Relaxed point defects in Tl3NbS4 (Pnma)

Each is one defect in a periodic cell, named by the atoms that it adds and removes. Nearby atoms may have rearranged, and its site needn't be the most stable one. Unless it was free, the lattice is the bulk crystal's, which may come from another functional.

One interstitial Tl atom (Nb8S32Tl25, charge +3), loosely relaxed in r2SCAN+rVV10:
65
Lattice="-9.1034 0 -9.4134 -9.1034 0 9.4134 -9.1034 10.7164 0" pbc="T T T"
Tl -9.687 0.538 -7.433
S -11.892 2.592 -7.262
Tl -13.971 4.85 -6.491
Tl -19.393 8.186 -5.544
S -13.398 8.014 -5.424
S -16.636 6.099 -5.219
S -16.61 9.89 -5.073
Nb -11.77 2.579 -4.961
Nb -15.472 8.015 -4.514
S -10.599 4.443 -4.363
S -10.601 0.718 -4.348
S -13.86 2.619 -4.046
Tl -8.173 2.566 -3.774
Tl -12.9 5.84 -2.798
Tl -12.995 10.336 -2.788
Tl -22.1 10.206 -2.727
S -19.891 7.979 -2.596
S -10.779 8.098 -2.575
Tl -8.522 5.838 -2.177
S -15.34 7.942 -2.234
Tl -17.546 5.748 -1.851
Tl -17.471 10.171 -1.933
Tl -12.85 2.701 -1.072
Tl -3.379 2.829 -0.839
S -18.366 2.705 -0.68
S -9.363 2.581 -0.61
S -6.029 0.997 -0.368
S -15.121 0.879 -0.297
S -15.151 4.597 -0.285
Nb -20.003 7.957 -0.304
Nb -10.918 8.134 -0.297
S -6.326 4.814 -0.021
Nb -16.315 2.726 0.319
S -21.234 6.131 0.316
S -21.17 9.827 0.312
S -12.147 9.932 0.276
Nb -7.303 2.698 0.371
S -11.997 6.247 0.376
S -17.94 7.956 0.665
S -8.82 8.34 0.726
Tl -14.613 8.004 0.881
Tl -23.419 8.147 0.892
Tl -8.032 6.037 1.603
Tl -10.3 4.331 1.665
Tl -9.707 0.272 1.987
Tl -18.854 4.86 2.008
S -12.062 2.52 2.058
S -7.499 2.562 2.625
S -16.478 2.699 2.619
Tl -5.202 0.403 2.793
Tl -14.382 0.462 2.763
Tl -14.363 4.925 2.852
Tl -19.096 7.98 3.801
S -13.473 8.03 3.978
Nb -11.816 2.715 4.42
S -16.697 6.183 4.39
S -16.691 9.903 4.394
S -10.663 4.621 4.842
Nb -15.512 8.05 5.001
S -10.614 0.932 5.13
S -13.818 2.724 5.467
Tl -8.188 2.807 5.61
Tl -13.012 5.868 6.609
S -15.385 8.034 7.292
Tl -17.453 10.347 7.411

One interstitial Tl atom (Nb8S32Tl25, charge +1), loosely relaxed in r2SCAN+rVV10:
65
Lattice="-9.1034 0 -9.4134 -9.1034 0 9.4134 -9.1034 10.7164 0" pbc="T T T"
S -11.875 2.616 -7.311
Tl -9.611 0.427 -7.207
Tl -14.355 4.836 -6.575
Tl -19.154 7.897 -5.604
S -13.464 7.867 -5.416
Nb -11.77 2.694 -5.01
S -16.704 6.052 -4.99
S -16.659 9.794 -5.046
S -10.629 4.581 -4.419
Nb -15.524 7.914 -4.426
S -10.566 0.871 -4.321
S -13.827 2.715 -4.034
Tl -8.198 2.802 -3.759
Tl -13.455 10.337 -3.298
Tl -12.91 5.885 -2.775
Tl -22.054 10.275 -2.796
S -19.824 8.124 -2.553
S -10.953 8.36 -2.365
S -15.329 7.984 -2.134
Tl -17.545 5.843 -1.862
Tl -8.554 5.896 -1.924
Tl -17.431 10.255 -1.933
Tl -2.124 0.686 -1.214
Tl -12.694 2.723 -0.917
Tl -3.843 3.375 -0.83
S -9.289 2.451 -0.692
S -18.36 2.905 -0.714
S -5.84 0.989 -0.404
S -15.159 0.887 -0.337
S -15.143 4.586 -0.298
Nb -20.053 8.103 -0.257
S -6.331 4.72 -0.224
Nb -10.951 7.921 -0.094
Nb -16.324 2.744 0.304
Nb -7.235 2.669 0.273
S -12.047 5.97 0.294
S -21.277 9.94 0.298
S -21.233 6.255 0.386
S -8.837 7.856 0.734
S -18.025 8.167 0.78
Tl -14.603 7.764 0.92
Tl -23.663 8.037 0.928
S -12.082 9.557 1.012
Tl -9.818 0.454 1.939
Tl -9.704 4.799 1.906
Tl -18.888 4.943 1.963
S -12.033 2.67 2.142
Tl -14.357 0.505 2.639
S -7.408 2.534 2.559
S -16.496 2.704 2.603
Tl -5.171 0.466 2.724
Tl -14.329 4.877 2.853
Tl -19.122 8.093 3.913
S -13.451 7.942 4.042
Nb -11.829 2.724 4.427
S -16.715 6.207 4.372
S -16.663 9.917 4.44
S -10.691 0.834 5.031
S -10.608 4.559 5.008
Nb -15.513 8.031 5.01
S -13.866 2.805 5.456
Tl -8.164 2.692 5.566
Tl -12.88 6.004 6.522
S -15.365 7.98 7.314
Tl -17.31 10.131 7.447

One interstitial Tl atom (Nb8S32Tl25, charge +2, atomic moments summing to 0.7 μB), loosely relaxed in r2SCAN+rVV10:
65
Lattice="-9.1034 0 -9.4134 -9.1034 0 9.4134 -9.1034 10.7164 0" pbc="T T T"
Tl -9.791 0.572 -7.486
S -11.954 2.729 -7.255
Tl -14.121 4.776 -6.485
Tl -19.233 8.112 -5.529
S -13.456 7.866 -5.429
Nb -11.792 2.643 -4.955
S -16.743 6.153 -4.96
S -16.65 9.858 -5.027
S -10.655 0.749 -4.394
Nb -15.488 8.003 -4.4
S -10.575 4.465 -4.327
S -13.875 2.728 -4.022
Tl -8.197 2.542 -3.794
Tl -13.02 10.29 -2.833
Tl -12.876 5.873 -2.725
Tl -22.087 10.214 -2.731
S -19.907 7.99 -2.574
S -10.763 8.132 -2.577
Tl -8.492 5.846 -2.13
S -15.29 7.991 -2.118
Tl -17.518 10.171 -1.919
Tl -17.504 5.798 -1.82
Tl -12.806 2.717 -1.001
Tl -3.568 2.669 -0.88
S -9.348 2.55 -0.666
S -18.364 2.748 -0.689
S -6.124 4.49 -0.425
S -6.083 0.757 -0.31
S -15.134 0.88 -0.345
S -15.126 4.6 -0.264
Nb -20.024 7.98 -0.28
Nb -10.928 8.189 -0.29
Nb -7.259 2.606 0.257
Nb -16.31 2.726 0.301
S -21.21 6.126 0.338
S -21.174 9.862 0.338
S -12.188 9.987 0.264
S -11.978 6.282 0.424
S -17.962 7.988 0.692
S -8.867 8.552 0.682
Tl -14.553 8.035 0.941
Tl -23.369 8.108 0.872
Tl -7.685 6.152 1.541
Tl -10.185 4.368 1.763
Tl -9.706 0.355 1.975
Tl -18.827 4.881 1.996
S -12.114 2.461 2.073
S -7.428 2.716 2.548
S -16.483 2.678 2.6
Tl -14.431 0.434 2.716
Tl -5.211 0.46 2.821
Tl -14.337 4.89 2.827
Tl -19.092 8.007 3.806
S -13.446 8.032 4.038
S -16.668 9.889 4.338
Nb -11.861 2.655 4.39
S -16.683 6.173 4.401
S -10.716 4.581 4.833
Nb -15.505 8.043 5.01
S -10.623 0.873 5.072
S -13.868 2.64 5.451
Tl -8.263 2.812 5.569
Tl -13 5.831 6.621
S -15.392 8.057 7.307
Tl -17.477 10.389 7.385

S in place of one Nb atom (Nb7S33Tl24, charge +1), loosely relaxed in r2SCAN+rVV10:
64
Lattice="-9.1034 0 -9.4134 -9.1034 0 9.4134 -9.1034 10.7164 0" pbc="T T T"
Tl -9.822 0.452 -7.45
S -11.941 2.685 -7.265
Tl -14.231 4.95 -6.576
Tl -19.088 7.959 -5.608
S -13.441 8.084 -5.374
Nb -11.815 2.694 -4.969
S -16.633 6.175 -5.014
S -16.71 9.891 -5.034
S -10.636 4.55 -4.354
Nb -15.504 8.061 -4.402
S -10.635 0.846 -4.335
S -13.9 2.702 -4.038
Tl -8.177 2.713 -3.841
Tl -12.951 10.292 -2.873
Tl -12.992 5.872 -2.761
Tl -22.085 10.199 -2.785
S -19.926 7.992 -2.576
S -10.817 8.083 -2.574
S -15.371 8.104 -2.097
Tl -17.569 10.19 -1.963
Tl -17.511 5.85 -1.94
Tl -8.463 5.899 -1.928
Tl -12.852 2.656 -0.952
Tl -3.527 2.637 -0.867
S -18.39 2.647 -0.813
S -8.997 2.654 -0.477
S -15.174 4.516 -0.353
S -15.166 0.822 -0.327
Nb -20.128 7.983 -0.282
Nb -11.033 8.117 -0.282
S -6.128 1.015 -0.169
S -6.136 4.303 -0.194
Nb -16.372 2.67 0.255
S -7.165 2.664 0.347
S -21.376 6.151 0.307
S -12.14 6.225 0.345
S -21.248 9.876 0.318
S -12.295 9.951 0.273
S -18.075 7.943 0.7
S -8.979 8.201 0.697
Tl -14.589 7.977 0.946
Tl -23.688 8.139 0.945
Tl -9.734 0.449 1.878
Tl -9.73 4.889 1.854
S -11.942 2.68 2.048
Tl -18.921 4.912 1.954
S -7.351 2.673 2.385
S -16.589 2.679 2.549
Tl -14.36 0.514 2.789
Tl -14.351 4.852 2.767
Tl -5.115 0.407 2.867
Tl -19.085 8.07 3.818
S -13.437 7.953 4.03
Nb -11.776 2.688 4.34
S -16.71 6.157 4.407
S -16.621 9.869 4.378
S -10.597 4.554 4.931
S -10.591 0.832 4.953
Nb -15.494 7.991 5.013
S -13.818 2.693 5.356
Tl -8.252 2.708 5.574
Tl -12.942 5.769 6.588
S -15.351 7.97 7.317
Tl -17.503 10.236 7.459

S in place of one Nb atom (Nb7S33Tl24, charge -1), loosely relaxed in r2SCAN+rVV10:
64
Lattice="-9.1034 0 -9.4134 -9.1034 0 9.4134 -9.1034 10.7164 0" pbc="T T T"
Tl -9.851 0.5 -7.419
S -12.043 2.696 -7.206
Tl -14.603 4.681 -6.733
Tl -19.098 7.917 -5.658
S -13.45 8.124 -5.369
S -16.66 6.212 -5.013
S -16.715 9.905 -5.006
Nb -11.835 2.707 -4.914
Nb -15.506 8.073 -4.385
S -10.654 0.86 -4.27
S -10.648 4.56 -4.312
S -13.887 2.749 -3.937
Tl -8.165 2.731 -3.784
Tl -13.017 10.323 -2.874
Tl -12.979 5.889 -2.694
Tl -22.064 10.14 -2.742
S -19.92 7.937 -2.582
S -10.846 8.134 -2.578
S -15.381 8.065 -2.086
Tl -17.504 5.742 -1.949
Tl -8.555 5.894 -1.907
Tl -17.625 10.199 -1.94
Tl -12.815 2.605 -0.892
Tl -3.523 2.678 -0.93
S -9.076 2.654 -0.792
S -6.143 4.36 -0.781
S -6.11 1.015 -0.724
S -18.442 2.634 -0.515
S -15.157 0.78 -0.271
S -15.144 4.494 -0.301
Nb -20.077 7.923 -0.283
Nb -11.003 8.182 -0.281
S -7.141 2.687 -0.094
Nb -16.336 2.648 0.331
S -21.303 6.083 0.309
S -21.212 9.797 0.34
S -12.228 10.037 0.268
S -12.143 6.327 0.383
S -18.021 7.822 0.696
S -8.945 8.302 0.696
Tl -23.614 7.982 0.959
Tl -14.521 8.174 0.98
Tl -9.507 0.656 1.949
Tl -9.502 4.692 1.936
Tl -18.925 4.876 1.972
S -11.855 2.685 2.078
S -16.461 2.661 2.618
Tl -5.495 0.72 2.699
Tl -14.292 0.454 2.821
Tl -14.304 4.889 2.778
S -7.602 2.682 2.919
Tl -19.092 8.152 3.776
S -13.445 7.868 4.057
Nb -11.727 2.679 4.378
S -16.739 6.16 4.42
S -16.622 9.857 4.398
S -10.604 0.806 5.027
S -10.573 4.533 5.022
Nb -15.504 7.974 5.034
S -13.799 2.698 5.318
Tl -8.05 2.65 5.608
Tl -12.983 5.742 6.568
S -15.383 7.974 7.333
Tl -17.524 10.312 7.468

S in place of one Nb atom (Nb7S33Tl24, charge -3), loosely relaxed in r2SCAN+rVV10:
64
Lattice="-9.1034 0 -9.4134 -9.1034 0 9.4134 -9.1034 10.7164 0" pbc="T T T"
Tl -9.792 0.554 -7.38
S -12.015 2.771 -7.287
Tl -14.667 4.714 -6.932
Tl -19.05 7.986 -5.711
S -13.42 8.181 -5.372
S -16.684 6.257 -5.091
Nb -11.848 2.87 -4.992
S -16.687 9.934 -4.958
S -10.649 4.757 -4.561
Nb -15.488 8.074 -4.418
S -10.623 1.063 -4.297
S -13.822 3.018 -3.879
Tl -8.259 2.899 -3.717
Tl -21.98 10.216 -2.824
Tl -12.951 10.246 -2.76
Tl -12.881 5.852 -2.692
S -19.973 7.897 -2.654
S -10.79 8.164 -2.54
S -15.344 7.94 -2.131
Tl -17.495 5.685 -2.031
Tl -8.421 6.04 -1.984
Tl -17.339 10.197 -1.696
S -9.807 3.477 -1.049
Tl -12.742 2.465 -0.844
Tl -4.302 2.134 -0.634
S -7.985 2.59 -0.608
S -18.459 2.612 -0.527
S -6.548 4.08 -0.446
S -15.149 4.449 -0.356
Nb -20.083 7.96 -0.367
S -15.231 0.729 -0.186
Nb -10.87 8.078 -0.228
S -6.201 0.157 0.256
Nb -16.363 2.646 0.349
S -21.374 6.175 0.268
S -11.989 6.19 0.335
S -21.129 9.878 0.264
S -12.023 9.882 0.509
S -18.026 7.772 0.599
S -8.783 8.139 0.706
Tl -14.691 8.192 0.923
Tl -23.592 8.188 0.963
Tl -8.881 0.64 1.682
Tl -9.514 4.641 1.849
Tl -18.953 4.902 1.835
S -11.919 2.65 2.152
S -16.455 2.764 2.634
Tl -14.149 4.986 2.597
Tl -14.317 0.542 2.872
Tl -5.249 0.659 2.935
S -7.435 2.685 2.895
Tl -19.037 8.225 3.744
S -13.358 8.01 3.987
S -16.604 6.238 4.324
Nb -11.756 2.603 4.44
S -16.599 9.899 4.404
Nb -15.392 8.041 4.984
S -10.619 0.737 5.076
S -10.616 4.471 5.076
S -13.825 2.594 5.41
Tl -8.027 2.598 5.529
Tl -13.029 5.569 6.701
S -15.173 8.051 7.279
Tl -17.513 10.327 7.489

S in place of one Nb atom (Nb7S33Tl24, charge -5), loosely relaxed in r2SCAN+rVV10:
64
Lattice="-9.1034 0 -9.4134 -9.1034 0 9.4134 -9.1034 10.7164 0" pbc="T T T"
Tl -9.811 0.517 -7.497
S -11.92 2.812 -7.307
Tl -14.454 4.719 -6.764
Tl -19.112 7.762 -5.717
S -13.427 8.001 -5.413
S -16.708 6.089 -5.114
S -16.722 9.735 -5.07
Nb -11.833 2.661 -5.019
S -10.76 0.71 -4.573
Nb -15.501 7.916 -4.471
S -10.488 4.38 -4.301
S -13.8 2.832 -3.886
Tl -8.368 2.418 -3.402
Tl -12.832 5.832 -2.796
Tl -13.091 10.253 -2.684
S -20.005 7.983 -2.576
S -10.832 8.231 -2.62
Tl -21.829 10.446 -2.406
S -15.288 7.817 -2.198
Tl -17.61 5.608 -1.983
Tl -8.344 6.12 -1.993
Tl -17.514 10.108 -1.806
S -9.885 1.849 -0.876
Tl -12.448 2.95 -0.859
S -7.388 3.591 -0.812
Tl -4.809 2.198 -0.602
S -18.391 2.684 -0.552
S -5.921 5.009 -0.319
Nb -20.052 7.88 -0.278
Nb -10.901 8.14 -0.314
S -15.102 0.932 -0.234
S -15.279 4.676 -0.208
S -21.183 6.007 0.317
S -11.928 6.21 0.28
S -15.576 10.692 0.256
Nb -16.327 2.759 0.405
S -12.125 9.925 0.374
S -8.834 8.331 0.65
S -21.172 9.669 0.557
S -17.98 7.728 0.659
Tl -23.677 7.882 0.942
Tl -14.784 8.063 0.89
Tl -9.373 4.183 1.226
Tl -8.99 0.559 1.575
Tl -18.817 4.969 2.125
S -12.163 2.57 2.21
S -7.326 2.69 2.649
Tl -14.353 0.438 2.74
S -16.462 2.728 2.698
Tl -5.219 0.602 2.774
Tl -14.253 4.997 2.784
Tl -19.138 8.783 3.649
S -13.396 8.171 3.949
S -16.66 6.436 4.417
Nb -11.864 2.664 4.477
S -16.537 10.147 4.485
S -10.718 4.557 4.97
Nb -15.392 8.243 5.009
S -10.714 0.825 5.194
Tl -7.971 2.771 5.27
S -13.908 2.718 5.511
Tl -13.161 5.67 6.713
S -15.159 8.291 7.289
Tl -17.464 10.519 7.523

S in place of one Nb atom (Nb7S33Tl24, charge -2, atomic moments summing to 0.7 μB), relaxed in r2SCAN+rVV10:
64
Lattice="-9.1034 0 -9.4134 -9.1034 0 9.4134 -9.1034 10.7164 0" pbc="T T T"
Tl -9.802 0.551 -7.443
S -12 2.767 -7.235
Tl -14.565 4.767 -6.674
Tl -19.108 8.105 -5.658
S -13.452 8.142 -5.357
S -16.746 6.315 -5.053
S -16.672 10.007 -4.959
Nb -11.868 2.777 -4.936
S -10.612 4.601 -4.408
Nb -15.523 8.121 -4.397
S -10.687 0.929 -4.289
Tl -8.217 2.698 -3.974
S -13.866 2.973 -3.863
Tl -22.058 10.151 -2.787
Tl -12.965 10.237 -2.845
Tl -12.918 5.891 -2.725
S -19.994 7.894 -2.619
S -10.741 8.143 -2.558
S -15.386 7.979 -2.112
Tl -17.543 5.699 -2.028
Tl -8.517 5.947 -1.986
Tl -17.439 10.188 -1.712
Tl -12.755 2.565 -0.876
S -7.377 2.798 -0.898
Tl -4.036 2.095 -0.607
S -18.442 2.646 -0.55
S -9.36 2.997 -0.609
S -6.289 4.404 -0.362
S -15.125 4.493 -0.398
S -15.162 0.782 -0.304
Nb -20.099 7.942 -0.33
Nb -10.886 8.091 -0.25
S -6.264 0.306 0.199
Nb -16.323 2.668 0.273
S -21.37 6.144 0.312
S -11.988 6.185 0.289
S -21.172 9.848 0.291
S -12.068 9.907 0.457
S -18.03 7.799 0.619
S -8.825 8.158 0.718
Tl -23.622 8.117 0.95
Tl -14.714 8.305 0.909
Tl -9.071 0.714 1.689
Tl -18.933 4.885 1.882
Tl -9.501 4.746 2.018
S -11.966 2.713 2.145
S -16.392 2.742 2.559
Tl -14.154 5.032 2.573
Tl -14.269 0.505 2.784
S -7.474 2.758 2.81
Tl -5.356 0.701 2.919
Tl -19.081 8.19 3.717
S -13.43 7.984 4.027
S -16.664 6.168 4.344
Nb -11.794 2.601 4.433
S -16.66 9.855 4.356
S -10.647 0.715 4.994
Nb -15.48 7.996 4.991
S -10.642 4.44 5.117
S -13.851 2.551 5.433
Tl -8.056 2.587 5.468
Tl -13.079 5.575 6.721
S -15.329 8.014 7.293
Tl -17.531 10.337 7.429

S in place of one Nb atom (Nb7S33Tl24, charge -4, atomic moments summing to 0.7 μB), relaxed in r2SCAN+rVV10:
64
Lattice="-9.1034 0 -9.4134 -9.1034 0 9.4134 -9.1034 10.7164 0" pbc="T T T"
Tl -9.778 0.477 -7.446
S -11.906 2.793 -7.268
Tl -14.448 4.692 -6.68
Tl -19.136 7.699 -5.755
S -13.431 7.953 -5.397
S -16.716 6.088 -5.096
S -16.7 9.757 -5.081
Nb -11.837 2.64 -4.979
S -10.762 0.688 -4.491
Nb -15.515 7.925 -4.46
S -10.496 4.359 -4.274
S -13.818 2.832 -3.861
Tl -8.363 2.336 -3.638
Tl -13.036 10.216 -2.766
Tl -12.871 5.823 -2.727
S -20.021 7.999 -2.593
S -10.84 8.175 -2.608
Tl -22.031 10.314 -2.557
S -15.31 7.835 -2.183
Tl -8.44 6.046 -2.064
Tl -17.615 5.605 -1.945
Tl -17.457 10.166 -1.752
S -7.187 3.485 -1.122
S -9.615 2.185 -0.789
Tl -12.46 2.808 -0.839
Tl -4.597 2.12 -0.627
S -18.427 2.696 -0.534
S -15.245 4.612 -0.274
Nb -20.075 7.945 -0.302
Nb -10.914 8.114 -0.292
S -15.187 0.861 -0.183
S -5.994 4.886 -0.206
S -6.417 0.039 0.262
S -21.23 6.092 0.325
S -11.959 6.188 0.313
Nb -16.359 2.739 0.397
S -12.096 9.922 0.401
S -21.2 9.779 0.451
S -18.007 7.81 0.65
S -8.848 8.257 0.662
Tl -14.789 8.119 0.905
Tl -23.637 8 0.989
Tl -9.274 4.396 1.309
Tl -9.054 0.624 1.589
S -12.057 2.634 2.15
Tl -18.88 4.991 2.134
S -7.372 2.697 2.674
S -16.483 2.786 2.691
Tl -14.222 5.057 2.698
Tl -14.357 0.533 2.791
Tl -5.271 0.615 2.828
Tl -19.159 8.766 3.629
S -13.423 8.134 4.029
Nb -11.817 2.704 4.429
S -16.677 6.353 4.419
S -16.571 10.089 4.498
S -10.704 4.606 4.985
Nb -15.448 8.17 5.039
S -10.699 0.843 5.153
Tl -7.966 2.755 5.321
S -13.871 2.75 5.417
Tl -13.076 5.667 6.722
S -15.273 8.18 7.326
Tl -17.528 10.513 7.521

S in place of one Tl atom (Nb8S33Tl23, charge +3), relaxed in r2SCAN+rVV10:
64
Lattice="-9.1034 0 -9.4134 -9.1034 0 9.4134 -9.1034 10.7164 0" pbc="T T T"
Tl -9.862 0.463 -7.625
S -12.004 2.713 -7.368
Tl -14.338 4.937 -6.67
S -13.436 7.899 -5.474
Tl -19.163 8.159 -5.504
Nb -11.837 2.599 -5.084
S -16.695 6.115 -5.001
S -16.622 9.832 -5.048
S -10.737 0.669 -4.503
S -10.567 4.373 -4.429
Nb -15.454 7.946 -4.444
S -13.895 2.678 -4.097
Tl -8.299 2.383 -3.893
Tl -22.259 10.346 -2.965
Tl -12.861 5.826 -2.858
Tl -12.893 10.172 -2.783
S -10.705 7.979 -2.607
S -19.878 8.176 -2.406
Tl -8.506 5.76 -2.233
S -15.226 7.946 -2.146
Tl -17.286 10.065 -2.023
Tl -17.508 5.812 -1.873
Tl -13.007 2.791 -1.135
Tl -3.77 2.712 -0.952
S -18.411 2.654 -0.676
S -9.63 2.05 -0.459
S -15.167 0.809 -0.284
S -15.214 4.519 -0.254
Nb -10.902 7.966 -0.303
S -6.02 0.796 -0.243
S -6.311 4.412 -0.246
Nb -19.914 8.342 -0.138
S -11.995 6.075 0.328
S -12.169 9.775 0.258
Nb -7.331 2.507 0.409
Nb -16.384 2.648 0.35
S -21.26 6.68 0.535
S -20.931 10.489 0.573
S -17.872 7.989 0.686
S -8.896 8.08 0.794
Tl -14.452 7.843 0.922
Tl -24.08 8.358 0.896
S -10.436 1.159 1.248
S -11.719 2.694 1.921
Tl -9.407 5.189 1.936
Tl -18.956 4.936 1.954
S -7.393 2.515 2.638
Tl -5.128 0.306 2.738
S -16.557 2.67 2.655
Tl -14.388 0.467 2.944
Tl -14.403 4.847 2.924
Tl -19.049 8.375 3.756
S -13.386 7.936 4.113
S -16.737 6.245 4.237
Nb -11.708 2.623 4.387
S -16.53 9.947 4.491
S -10.536 0.828 5.02
S -10.618 4.483 5.028
Nb -15.478 7.994 5.013
S -13.779 2.575 5.31
Tl -8.123 2.718 5.685
Tl -12.835 5.975 6.859
S -15.411 7.838 7.312
Tl -17.499 10.235 7.476

S in place of one Tl atom (Nb8S33Tl23, charge +1), loosely relaxed in r2SCAN+rVV10:
64
Lattice="-9.1034 0 -9.4134 -9.1034 0 9.4134 -9.1034 10.7164 0" pbc="T T T"
Tl -9.793 0.493 -7.534
S -11.957 2.684 -7.353
Tl -14.361 4.873 -6.698
Tl -19.124 8.035 -5.614
S -13.485 8.047 -5.407
Nb -11.804 2.661 -5.058
S -16.708 6.167 -5.016
S -16.72 9.873 -5.012
S -10.66 0.778 -4.45
S -10.614 4.495 -4.416
Nb -15.527 8.022 -4.4
S -13.851 2.633 -4.045
Tl -8.251 2.609 -3.81
Tl -22.179 10.373 -3.013
Tl -12.934 5.871 -2.828
Tl -12.989 10.174 -2.668
S -10.763 7.979 -2.571
S -19.907 8.042 -2.533
S -15.372 8.022 -2.102
Tl -8.388 5.756 -1.991
Tl -17.511 5.789 -1.934
Tl -17.507 10.271 -1.894
Tl -12.768 2.807 -1.028
Tl -3.659 2.671 -0.948
S -9.277 2.822 -0.761
S -18.359 2.673 -0.719
S -6.049 0.844 -0.391
S -15.102 0.864 -0.323
S -6.031 4.547 -0.328
S -15.171 4.58 -0.293
Nb -10.918 7.944 -0.278
Nb -20.014 8.13 -0.26
Nb -16.323 2.7 0.29
Nb -7.243 2.69 0.251
S -12.079 6.076 0.327
S -21.111 10.198 0.344
S -21.252 6.349 0.378
S -12.108 9.789 0.353
S -8.866 7.904 0.728
S -17.993 8.012 0.692
Tl -14.466 7.943 0.914
Tl -23.832 8.118 0.948
S -10.75 0.366 1.75
Tl -9.61 4.919 1.845
S -11.645 2.237 2.033
Tl -18.905 4.94 1.967
S -7.386 2.682 2.54
S -16.54 2.692 2.587
Tl -5.282 0.482 2.656
Tl -14.468 0.436 2.875
Tl -14.399 4.869 2.926
Tl -19.077 8.386 3.838
S -13.418 8.033 4.041
S -16.707 6.287 4.3
Nb -11.706 2.502 4.46
S -16.591 10.014 4.516
S -10.695 4.467 4.899
Nb -15.48 8.081 5.014
S -13.814 2.524 5.3
S -10.538 0.851 5.427
Tl -8.106 2.759 5.563
Tl -12.939 5.863 6.713
S -15.274 7.966 7.3
Tl -17.466 10.235 7.572

S in place of one Tl atom (Nb8S33Tl23, charge +2, atomic moments summing to 0.7 μB), relaxed in r2SCAN+rVV10:
64
Lattice="-9.1034 0 -9.4134 -9.1034 0 9.4134 -9.1034 10.7164 0" pbc="T T T"
Tl -9.8 0.477 -7.526
S -11.955 2.657 -7.34
Tl -14.352 4.847 -6.686
Tl -19.132 8.028 -5.611
S -13.473 8.106 -5.426
Nb -11.807 2.649 -5.043
S -16.68 6.173 -5.045
S -16.726 9.887 -5.04
S -10.653 0.779 -4.423
S -10.612 4.492 -4.425
Nb -15.518 8.039 -4.426
S -13.856 2.633 -4.034
Tl -8.256 2.626 -3.791
Tl -22.173 10.394 -2.961
Tl -12.949 5.871 -2.872
Tl -12.984 10.161 -2.674
S -10.767 7.953 -2.578
S -19.878 8.053 -2.503
S -15.367 8.044 -2.127
Tl -17.496 5.781 -1.963
Tl -8.351 5.775 -2.01
Tl -17.474 10.281 -1.908
Tl -12.796 2.832 -1.057
Tl -3.661 2.665 -0.941
S -9.284 2.807 -0.763
S -18.38 2.715 -0.723
S -6.051 0.845 -0.385
S -15.13 0.857 -0.321
S -15.18 4.574 -0.302
S -6.019 4.553 -0.309
Nb -10.918 7.922 -0.283
Nb -19.977 8.132 -0.237
Nb -7.248 2.694 0.247
Nb -16.343 2.704 0.284
S -12.102 6.07 0.323
S -12.103 9.771 0.342
S -21.217 6.365 0.394
S -21.113 10.208 0.448
S -8.878 7.86 0.747
S -17.963 7.998 0.712
Tl -23.945 8.023 0.948
Tl -14.48 7.954 0.914
S -10.746 0.438 1.749
Tl -9.619 4.93 1.838
S -11.668 2.244 2.027
Tl -18.921 4.897 1.97
S -7.401 2.667 2.537
S -16.541 2.716 2.59
Tl -5.296 0.482 2.651
Tl -14.54 0.464 2.878
Tl -14.376 4.869 2.921
Tl -19.061 8.302 3.836
S -13.394 8.086 4.038
S -16.657 6.271 4.293
Nb -11.716 2.515 4.479
S -16.616 9.996 4.488
S -10.693 4.468 4.926
Nb -15.458 8.089 4.995
S -13.815 2.511 5.323
S -10.521 0.852 5.374
Tl -8.067 2.742 5.559
Tl -12.925 5.883 6.706
S -15.26 7.998 7.288
Tl -17.483 10.228 7.574

Nb in place of one S atom (Nb9S31Tl24, charge +1, atomic moments summing to 2.8 μB), loosely relaxed in r2SCAN+rVV10:
64
Lattice="-9.1034 0 -9.4134 -9.1034 0 9.4134 -9.1034 10.7164 0" pbc="T T T"
Nb -10.467 1.642 -9.136
S -11.762 2.742 -7.383
Tl -18.507 10.7 -6.897
Tl -14.206 4.964 -6.679
Tl -19.152 7.666 -5.609
S -13.354 7.882 -5.352
S -16.575 6.049 -5.051
Nb -11.634 2.818 -5.04
S -16.499 9.813 -4.885
S -10.501 4.701 -4.498
Nb -15.4 7.886 -4.363
S -10.478 1.028 -4.25
S -13.721 2.834 -4.12
Tl -8.121 2.914 -3.652
Tl -12.957 10.211 -2.915
Tl -21.992 10.336 -2.836
Tl -12.877 5.712 -2.631
S -10.735 7.946 -2.612
S -19.861 8.256 -2.648
S -15.29 7.841 -2.065
Tl -17.666 5.904 -2.04
Tl -8.269 5.945 -1.994
Tl -17.365 10.291 -1.933
Tl -3.795 2.863 -1.199
Tl -13.414 2.421 -0.808
S -9.243 2.588 -0.628
S -15.892 4.079 -0.412
S -6.003 4.539 -0.384
S -5.914 0.877 -0.306
Nb -20.004 8.137 -0.345
Nb -10.863 8.118 -0.331
S -15.535 0.392 0.076
S -11.775 10.216 0.091
S -21.069 6.201 0.204
Nb -7.172 2.686 0.307
S -21.292 9.897 0.311
S -12.219 6.444 0.403
Nb -16.807 2.223 0.636
S -8.827 7.848 0.628
S -17.955 8.226 0.655
Tl -23.654 7.977 0.843
Tl -14.618 8.46 0.888
Tl -9.845 4.839 1.715
Tl -18.637 5.005 1.748
Tl -9.835 0.53 1.86
S -12.095 2.774 2.081
Tl -14.545 4.866 2.385
S -7.348 2.722 2.593
Tl -14.23 0.373 2.893
Tl -5.13 0.618 2.885
S -16.474 2.549 2.874
Tl -19.055 8.047 3.727
S -13.366 8.23 3.941
S -16.581 6.288 4.283
S -16.639 9.988 4.261
Nb -11.85 2.778 4.367
S -10.592 4.595 4.943
Nb -15.431 8.154 4.898
S -10.683 0.909 4.974
S -13.86 2.88 5.44
Tl -8.206 2.726 5.553
Tl -12.915 6.003 6.516
S -15.329 8.18 7.207
Tl -17.585 10.262 7.332
